Relaxed crystal structures

Co2B2O3Se3 (P-3c1), relaxed in r2SCAN+rVV10:
{"group": "P-3c1", "cell": {"a": 4.272, "c": 19.782}, "sites": [["Co", "4d", "1/3", "2/3", 0.0441], ["B", "4d", "1/3", "2/3", 0.2502], ["O", "6f", 0.3663, 0, 0.25], ["Se", "2b", 0, 0, 0], ["Se", "4d", "1/3", "2/3", 0.4155]]}

Co2B2O3Se3 (P3), relaxed in r2SCAN+rVV10:
{"group": "P3", "cell": {"a": 6.78, "c": 14.984}, "sites": [["Co", "1a", 0, 0, 0.091], ["Co", "3d", 0.4997, -0.0004, 0.0909], ["Co", "1a", 0, 0, 0.8997], ["Co", "3d", 0.5008, 0.0017, 0.898], ["Se", "1b", "1/3", "2/3", -0.0052], ["Se", "3d", 0.8329, 0.6659, -0.0053], ["Se", "1c", "2/3", "1/3", 0.1753], ["Se", "3d", 0.167, 0.3334, 0.1756], ["Se", "1c", "2/3", "1/3", 0.8122], ["Se", "3d", 0.1662, 0.3323, 0.8145], ["B", "3d", 0.2326, 0.1557, 0.4019], ["B", "1c", "2/3", "1/3", 0.3991], ["O", "3d", 0.4568, 0.3175, 0.3985], ["O", "3d", 0.0753, 0.2297, 0.4033], ["B", "3d", 0.7671, 0.8442, 0.5943], ["B", "1b", "1/3", "2/3", 0.5925], ["O", "3d", 0.5427, 0.6818, 0.5936], ["O", "3d", 0.9245, 0.77, 0.5941]]}

Co2B2O3Se3 (P-1), relaxed in r2SCAN+rVV10:
{"group": "P-1", "cell": {"a": 6.812, "b": 6.788, "c": 28.849, "alpha": 91.67, "beta": 94.28, "gamma": 120.12}, "sites": [["Co", "2i", 0.0074, 0.2683, 0.9946], ["Co", "2i", 0.5075, 0.2684, 0.9946], ["Co", "2i", 0.0402, 0.2703, 0.0949], ["Co", "2i", 0.5403, 0.2707, 0.0947], ["Co", "2i", 0.0716, 0.2714, 0.1923], ["Co", "2i", 0.5715, 0.2712, 0.1925], ["Co", "2i", 0.0837, 0.8002, 0.1846], ["Co", "2i", 0.5834, 0.8008, 0.1847], ["Se", "2i", 0.1862, 0.5916, 0.0485], ["Se", "2i", 0.6862, 0.5918, 0.0485], ["Se", "2i", 0.1901, 0.1028, 0.0436], ["Se", "2i", 0.6903, 0.1028, 0.0436], ["Se", "2i", 0.3887, 0.4364, 0.1438], ["Se", "2i", 0.8885, 0.4361, 0.1438], ["Se", "2i", 0.3889, 0.9399, 0.1393], ["Se", "2i", 0.8886, 0.9394, 0.1392], ["Se", "2i", 0.2702, 0.6442, 0.2313], ["Se", "2i", 0.7702, 0.6448, 0.2307], ["Se", "2i", 0.2636, 0.129, 0.2356], ["Se", "2i", 0.7654, 0.1303, 0.2357], ["B", "2i", 0.17, 0.114, 0.3501], ["B", "2i", 0.7823, 0.0367, 0.3489], ["B", "2i", 0.8578, 0.7254, 0.3474], ["B", "2i", 0.6032, 0.2915, 0.3495], ["O", "2i", 0.3947, 0.2752, 0.3511], ["O", "2i", 0.6208, 0.0989, 0.3489], ["O", "2i", 0.7941, 0.5005, 0.3468], ["O", "2i", 0.0142, 0.1892, 0.3507], ["O", "2i", 0.7068, 0.8047, 0.3478], ["O", "2i", 0.0895, 0.8822, 0.3486], ["B", "2i", 0.7434, 0.829, 0.4491], ["B", "2i", 0.1319, 0.906, 0.4495], ["B", "2i", 0.0561, 0.2188, 0.4501], ["B", "2i", 0.311, 0.6522, 0.4496], ["O", "2i", 0.5199, 0.6688, 0.4489], ["O", "2i", 0.2931, 0.8446, 0.4495], ["O", "2i", 0.1187, 0.4424, 0.4504], ["O", "2i", 0.9001, 0.7543, 0.4488], ["O", "2i", 0.2067, 0.1384, 0.4502], ["O", "2i", 0.8246, 0.0612, 0.4498]]}

Co2B2O3Se3 (P3), relaxed in r2SCAN+rVV10:
{"group": "P3", "cell": {"a": 6.79, "c": 29.617}, "sites": [["Co", "3d", 0.5021, 0.0043, 0], ["Se", "1b", "1/3", "2/3", 0.0434], ["Se", "3d", 0.8181, 0.6361, 0.0477], ["Co", "1a", 0, 0, 0.0742], ["Co", "1c", "2/3", "1/3", 0.1], ["Co", "1b", "1/3", "2/3", 0.1219], ["Se", "1a", 0, 0, 0.1519], ["Se", "3d", 0.5101, 0.4901, 0.1503], ["Co", "1c", "2/3", "1/3", 0.2049], ["Co", "3d", 0.1641, 0.3281, 0.1947], ["Se", "1b", "1/3", "2/3", 0.2387], ["Se", "3d", 0.8389, 0.6782, 0.2415], ["Se", "1c", "2/3", "1/3", 0.9553], ["Se", "3d", 0.1796, 0.3591, 0.9533], ["Co", "1a", 0, 0, 0.9225], ["Co", "1b", "1/3", "2/3", 0.9027], ["Se", "1a", 0, 0, 0.8444], ["Se", "3d", 0.4906, 0.5101, 0.8492], ["Co", "1c", "2/3", "1/3", 0.806], ["Co", "3d", 0.1717, 0.3428, 0.8018], ["Se", "1b", "1/3", "2/3", 0.7552], ["Se", "3d", 0.8284, 0.658, 0.7597], ["B", "3d", 0.7675, 0.845, 0.3552], ["B", "1b", "1/3", "2/3", 0.3535], ["O", "3d", 0.5435, 0.6838, 0.3532], ["O", "3d", 0.9242, 0.7705, 0.356], ["B", "3d", 0.2337, 0.1556, 0.4526], ["B", "1c", "2/3", "1/3", 0.4526], ["O", "3d", 0.457, 0.3168, 0.4526], ["O", "3d", 0.076, 0.2297, 0.4525], ["B", "3d", 0.7663, 0.8444, 0.5502], ["B", "1b", "1/3", "2/3", 0.5503], ["O", "3d", 0.5431, 0.6833, 0.5502], ["O", "3d", 0.924, 0.7704, 0.5501], ["B", "3d", 0.2329, 0.1552, 0.6479], ["B", "1c", "2/3", "1/3", 0.6467], ["O", "3d", 0.457, 0.3169, 0.6471], ["O", "3d", 0.0759, 0.2296, 0.6479]]}

Co2B2O3Se3 (P1), relaxed in r2SCAN+rVV10:
{"group": "P1", "cell": {"a": 6.815, "b": 6.817, "c": 29.65, "alpha": 87.05, "beta": 86.5, "gamma": 60.04}, "sites": [["Co", "1a", 0, 0, 0], ["Co", "1a", 0.0004, 0.4994, 0.9998], ["Co", "1a", 0.1101, 0.6305, 0.2738], ["Co", "1a", 0.1274, 0.1408, 0.1981], ["Co", "1a", 0.1423, 0.6506, 0.1217], ["Co", "1a", 0.2344, 0.2866, 0.3976], ["Co", "1a", 0.2526, 0.7822, 0.3936], ["Co", "1a", 0.4409, 0.9631, 0.2973], ["Co", "1a", 0.4848, 0.9898, 0.076], ["Co", "1a", 0.5021, 0.4985, 0.0001], ["Co", "1a", 0.5137, 0.0114, 0.9268], ["Co", "1a", 0.6265, 0.6418, 0.1981], ["Co", "1a", 0.6275, 0.1418, 0.1977], ["Co", "1a", 0.7567, 0.7651, 0.3977], ["Co", "1a", 0.7632, 0.2875, 0.3199], ["Co", "1a", 0.8141, 0.3204, 0.0989], ["B", "1a", 0.0362, 0.6382, 0.6478], ["B", "1a", 0.1137, 0.1072, 0.7451], ["B", "1a", 0.1552, 0.1377, 0.5507], ["B", "1a", 0.1572, 0.84, 0.8397], ["B", "1a", 0.2157, 0.8921, 0.6475], ["B", "1a", 0.2222, 0.1536, 0.8477], ["B", "1a", 0.2901, 0.2049, 0.648], ["B", "1a", 0.4267, 0.7202, 0.7447], ["B", "1a", 0.4667, 0.7534, 0.5503], ["B", "1a", 0.5004, 0.0329, 0.7465], ["B", "1a", 0.5404, 0.0646, 0.5498], ["B", "1a", 0.5396, 0.7637, 0.8467], ["B", "1a", 0.6029, 0.8178, 0.6477], ["B", "1a", 0.6802, 0.2872, 0.7453], ["B", "1a", 0.7209, 0.3191, 0.5497], ["B", "1a", 0.9758, 0.5871, 0.8436], ["O", "1a", 0.0561, 0.8287, 0.6477], ["O", "1a", 0.0808, 0.071, 0.8404], ["O", "1a", 0.1406, 0.1232, 0.648], ["O", "1a", 0.1629, 0.3747, 0.8467], ["O", "1a", 0.1956, 0.8764, 0.7439], ["O", "1a", 0.2266, 0.4277, 0.6483], ["O", "1a", 0.2354, 0.9073, 0.5522], ["O", "1a", 0.2695, 0.1822, 0.7467], ["O", "1a", 0.3099, 0.214, 0.5507], ["O", "1a", 0.3885, 0.6931, 0.8385], ["O", "1a", 0.4467, 0.7426, 0.6478], ["O", "1a", 0.4535, 0.9952, 0.8556], ["O", "1a", 0.4903, 0.4975, 0.7441], ["O", "1a", 0.5213, 0.0488, 0.6485], ["O", "1a", 0.5313, 0.5299, 0.5494], ["O", "1a", 0.5757, 0.8018, 0.7467], ["O", "1a", 0.6167, 0.8337, 0.5508], ["O", "1a", 0.6595, 0.0966, 0.7475], ["O", "1a", 0.6996, 0.1296, 0.5488], ["O", "1a", 0.7633, 0.6105, 0.846], ["O", "1a", 0.8256, 0.6582, 0.648], ["O", "1a", 0.8909, 0.2669, 0.7452], ["O", "1a", 0.9319, 0.2975, 0.5502], ["O", "1a", 0.9996, 0.7746, 0.8383], ["Se", "1a", 0.0933, 0.6196, 0.3514], ["Se", "1a", 0.1223, 0.1062, 0.3476], ["Se", "1a", 0.1286, 0.1751, 0.0468], ["Se", "1a", 0.1587, 0.6605, 0.0438], ["Se", "1a", 0.2982, 0.8164, 0.2459], ["Se", "1a", 0.2997, 0.2734, 0.2454], ["Se", "1a", 0.3202, 0.4913, 0.4469], ["Se", "1a", 0.3298, 0.3699, 0.9523], ["Se", "1a", 0.3302, 0.8245, 0.9531], ["Se", "1a", 0.408, 0.9413, 0.4399], ["Se", "1a", 0.4694, 0.9801, 0.1547], ["Se", "1a", 0.4982, 0.4671, 0.1504], ["Se", "1a", 0.5793, 0.106, 0.3524], ["Se", "1a", 0.5802, 0.6489, 0.3476], ["Se", "1a", 0.6722, 0.1745, 0.047], ["Se", "1a", 0.6729, 0.631, 0.047], ["Se", "1a", 0.7554, 0.8179, 0.2454], ["Se", "1a", 0.785, 0.303, 0.241], ["Se", "1a", 0.8438, 0.3372, 0.9562], ["Se", "1a", 0.8702, 0.8258, 0.9524], ["Se", "1a", 0.8899, 0.4242, 0.4353], ["Se", "1a", 0.956, 0.4662, 0.1506], ["Se", "1a", 0.9568, 0.0086, 0.1504], ["Se", "1a", 0.959, 0.8524, 0.4474]]}

Co2B2O3Se3 (P1), relaxed in r2SCAN+rVV10:
{"group": "P1", "cell": {"a": 6.806, "b": 6.78, "c": 28.916, "alpha": 91.26, "beta": 97.02, "gamma": 120.12}, "sites": [["Co", "1a", 0.0074, 0.2683, 0.9946], ["Co", "1a", 0.5075, 0.2685, 0.9946], ["Co", "1a", 0.0656, 0.2801, 0.0953], ["Co", "1a", 0.5656, 0.2804, 0.0953], ["Co", "1a", 0.1219, 0.2908, 0.1935], ["Co", "1a", 0.6218, 0.2904, 0.1935], ["Co", "1a", 0.1321, 0.8188, 0.1857], ["Co", "1a", 0.6317, 0.8195, 0.1858], ["Co", "1a", 0.9951, 0.7325, 0.0055], ["Co", "1a", 0.4951, 0.7325, 0.0055], ["Co", "1a", 0.9372, 0.7204, 0.9048], ["Co", "1a", 0.4363, 0.7204, 0.9047], ["Co", "1a", 0.8785, 0.7118, 0.8062], ["Co", "1a", 0.384, 0.7117, 0.8063], ["Co", "1a", 0.8689, 0.1792, 0.8137], ["Co", "1a", 0.3712, 0.1827, 0.8148], ["Se", "1a", 0.1999, 0.597, 0.0489], ["Se", "1a", 0.6998, 0.597, 0.0488], ["Se", "1a", 0.2025, 0.1076, 0.0439], ["Se", "1a", 0.7027, 0.1076, 0.0439], ["Se", "1a", 0.4265, 0.4509, 0.1447], ["Se", "1a", 0.9265, 0.4506, 0.1446], ["Se", "1a", 0.4255, 0.9538, 0.1401], ["Se", "1a", 0.9254, 0.9536, 0.1399], ["Se", "1a", 0.3305, 0.6675, 0.2326], ["Se", "1a", 0.8303, 0.6679, 0.232], ["Se", "1a", 0.3251, 0.1527, 0.237], ["Se", "1a", 0.8267, 0.154, 0.2371], ["Se", "1a", 0.8028, 0.4039, 0.9512], ["Se", "1a", 0.3025, 0.404, 0.9512], ["Se", "1a", 0.7999, 0.8932, 0.9563], ["Se", "1a", 0.2999, 0.8933, 0.9562], ["Se", "1a", 0.5767, 0.5511, 0.8557], ["Se", "1a", 0.0759, 0.5503, 0.8552], ["Se", "1a", 0.5773, 0.047, 0.8601], ["Se", "1a", 0.0766, 0.0473, 0.8602], ["Se", "1a", 0.6718, 0.334, 0.7682], ["Se", "1a", 0.1732, 0.3337, 0.7682], ["Se", "1a", 0.6753, 0.8464, 0.7615], ["Se", "1a", 0.1774, 0.8484, 0.7635], ["B", "1a", 0.2568, 0.1477, 0.3525], ["B", "1a", 0.871, 0.0696, 0.3514], ["B", "1a", 0.9469, 0.7607, 0.3498], ["B", "1a", 0.6901, 0.3247, 0.3501], ["O", "1a", 0.4834, 0.3105, 0.3529], ["O", "1a", 0.7072, 0.1315, 0.3507], ["O", "1a", 0.8823, 0.5336, 0.3484], ["O", "1a", 0.1022, 0.2236, 0.3529], ["O", "1a", 0.7945, 0.8378, 0.3499], ["O", "1a", 0.1783, 0.9167, 0.3508], ["B", "1a", 0.9999, 0.5175, 0.4518], ["B", "1a", 0.6148, 0.441, 0.4523], ["B", "1a", 0.6906, 0.1313, 0.4524], ["B", "1a", 0.4325, 0.6944, 0.4494], ["O", "1a", 0.2238, 0.6787, 0.4501], ["O", "1a", 0.4508, 0.502, 0.4511], ["O", "1a", 0.6267, 0.905, 0.4505], ["O", "1a", 0.8445, 0.5933, 0.4517], ["O", "1a", 0.5396, 0.2097, 0.4531], ["O", "1a", 0.9217, 0.287, 0.4523], ["B", "1a", 0.7464, 0.8992, 0.5521], ["B", "1a", 0.3611, 0.8229, 0.552], ["B", "1a", 0.4371, 0.5131, 0.5524], ["B", "1a", 0.1788, 0.0762, 0.5494], ["O", "1a", 0.9704, 0.0605, 0.5504], ["O", "1a", 0.1966, 0.8834, 0.5503], ["O", "1a", 0.3734, 0.287, 0.5511], ["O", "1a", 0.5914, 0.9754, 0.5522], ["O", "1a", 0.2854, 0.5912, 0.5523], ["O", "1a", 0.6683, 0.6688, 0.5526], ["B", "1a", 0.4876, 0.2763, 0.6524], ["B", "1a", 1.1012, 0.2, 0.6522], ["B", "1a", 0.1761, 0.8885, 0.6512], ["B", "1a", 0.9197, 0.4531, 0.6502], ["O", "1a", 0.7115, 0.4375, 0.6515], ["O", "1a", 0.9378, 0.2607, 0.6509], ["O", "1a", 1.1126, 0.6631, 0.6499], ["O", "1a", 0.3329, 0.3527, 0.6534], ["O", "1a", 1.025, 0.9677, 0.6516], ["O", "1a", 0.4077, 1.0448, 0.6517]]}

Co2B2O3Se3 (P1), relaxed in r2SCAN+rVV10:
{"group": "P1", "cell": {"a": 6.801, "b": 6.804, "c": 28.587, "alpha": 93.62, "beta": 90.26, "gamma": 119.98}, "sites": [["Co", "1a", 0, 0, 0], ["Co", "1a", 0.0004, 0.5353, 0.9999], ["Co", "1a", 0.0293, 0.5585, 0.1006], ["Co", "1a", 0.0299, 0.0554, 0.1017], ["Co", "1a", 0.0647, 0.5781, 0.202], ["Co", "1a", 0.0679, 0.1274, 0.2017], ["Co", "1a", 0.4579, 0.45, 0.8192], ["Co", "1a", 0.4732, 0.9537, 0.8155], ["Co", "1a", 0.4935, 0.9908, 0.9096], ["Co", "1a", 0.513, 0.0253, 0.0085], ["Co", "1a", 0.5208, 0.5777, 0.2019], ["Co", "1a", 0.5333, 0.5585, 0.1007], ["Co", "1a", 0.5349, 0.5353, 0.9999], ["Co", "1a", 0.549, 0.0903, 0.1919], ["Co", "1a", 0.9816, 0.9702, 0.8194], ["Co", "1a", 0.9853, 0.4492, 0.8191], ["B", "1a", 0.0138, 0.0852, 0.4569], ["B", "1a", 0.0584, 0.4045, 0.5571], ["B", "1a", 0.0888, 0.7753, 0.4568], ["B", "1a", 0.2682, 0.5192, 0.454], ["B", "1a", 0.3507, 0.9969, 0.3555], ["B", "1a", 0.3683, 0.7891, 0.5569], ["B", "1a", 0.407, 0.1039, 0.6564], ["B", "1a", 0.4431, 0.4793, 0.5571], ["B", "1a", 0.6227, 0.2232, 0.5542], ["B", "1a", 0.6591, 0.3813, 0.3556], ["B", "1a", 0.7039, 0.7004, 0.4569], ["B", "1a", 0.7184, 0.4899, 0.6577], ["B", "1a", 0.7353, 0.0729, 0.3556], ["B", "1a", 0.793, 0.1786, 0.6569], ["B", "1a", 0.9148, 0.8166, 0.3546], ["B", "1a", 0.9725, 0.9233, 0.6551], ["O", "1a", 0.0765, 0.3094, 0.4552], ["O", "1a", 0.1248, 0.8341, 0.3551], ["O", "1a", 0.1372, 0.6344, 0.5571], ["O", "1a", 0.165, 0.0064, 0.457], ["O", "1a", 0.1827, 0.9419, 0.6546], ["O", "1a", 0.2133, 0.3283, 0.5573], ["O", "1a", 0.2503, 0.7115, 0.455], ["O", "1a", 0.4285, 0.2266, 0.3556], ["O", "1a", 0.431, 0.0133, 0.5551], ["O", "1a", 0.4787, 0.5379, 0.4552], ["O", "1a", 0.4869, 0.3346, 0.6576], ["O", "1a", 0.5054, 0.9209, 0.3555], ["O", "1a", 0.5195, 0.7104, 0.5573], ["O", "1a", 0.5624, 0.0279, 0.6566], ["O", "1a", 0.6046, 0.4155, 0.5555], ["O", "1a", 0.7224, 0.607, 0.3552], ["O", "1a", 0.7812, 0.7137, 0.6566], ["O", "1a", 0.7827, 0.9304, 0.4571], ["O", "1a", 0.8112, 0.3035, 0.3556], ["O", "1a", 0.8332, 0.242, 0.5554], ["O", "1a", 0.8589, 0.6243, 0.4571], ["O", "1a", 0.8692, 0.4102, 0.6579], ["O", "1a", 0.8977, 0.0093, 0.3552], ["O", "1a", 0.9539, 0.1152, 0.6555], ["Se", "1a", 0.1505, 0.3053, 0.8667], ["Se", "1a", 0.1495, 0.8042, 0.8612], ["Se", "1a", 0.1831, 0.8716, 0.0513], ["Se", "1a", 0.1881, 0.3743, 0.0509], ["Se", "1a", 0.2283, 0.4471, 0.2511], ["Se", "1a", 0.2328, 0.9455, 0.2404], ["Se", "1a", 0.296, 0.1083, 0.7712], ["Se", "1a", 0.2968, 0.6022, 0.7698], ["Se", "1a", 0.3381, 0.6778, 0.9604], ["Se", "1a", 0.3389, 0.174, 0.9604], ["Se", "1a", 0.371, 0.7364, 0.1481], ["Se", "1a", 0.373, 0.244, 0.1486], ["Se", "1a", 0.6503, 0.3055, 0.8604], ["Se", "1a", 0.6496, 0.8046, 0.8612], ["Se", "1a", 0.6911, 0.3799, 0.0515], ["Se", "1a", 0.6906, 0.8716, 0.0513], ["Se", "1a", 0.7213, 0.4332, 0.2408], ["Se", "1a", 0.7223, 0.9455, 0.2403], ["Se", "1a", 0.7988, 0.6056, 0.7745], ["Se", "1a", 0.8026, 0.1071, 0.7711], ["Se", "1a", 0.8337, 0.1741, 0.9604], ["Se", "1a", 0.8355, 0.6729, 0.9532], ["Se", "1a", 0.8721, 0.7373, 0.1484], ["Se", "1a", 0.8772, 0.2441, 0.1486]]}

Co2B2O3Se3 (P-1), relaxed in r2SCAN+rVV10:
{"group": "P-1", "cell": {"a": 6.541, "b": 6.565, "c": 15.915, "alpha": 98.21, "beta": 94.82, "gamma": 118.25}, "sites": [["Co", "2i", 0.0998, 0.5177, 0.1113], ["Co", "2i", 0.1732, 0.9602, 0.1258], ["Co", "2i", 0.3285, 0.542, 0.874], ["Co", "2i", 0.4005, -0.0175, 0.8877], ["B", "2i", 0.0662, 0.039, 0.5957], ["B", "2i", 0.1093, 0.3929, 0.4009], ["B", "2i", 0.2052, 0.796, 0.4183], ["B", "2i", 0.4983, 0.3085, 0.6028], ["O", "2i", 0.0643, 0.8343, 0.6043], ["O", "2i", 0.0444, 0.5643, 0.4151], ["O", "2i", 0.1453, 0.97, 0.4273], ["O", "2i", 0.2717, 0.2503, 0.6093], ["O", "2i", 0.3373, 0.4559, 0.3902], ["O", "2i", 0.4348, 0.8609, 0.4111], ["Se", "2i", -0.0057, 0.1816, 0.166], ["Se", "2i", 0.0193, 0.7138, 0.2217], ["Se", "2i", 0.1171, 0.3555, 0.9733], ["Se", "2i", 0.3839, 0.1441, 0.0267], ["Se", "2i", 0.4787, 0.787, 0.776], ["Se", "2i", 0.5064, 0.3197, 0.8335]]}
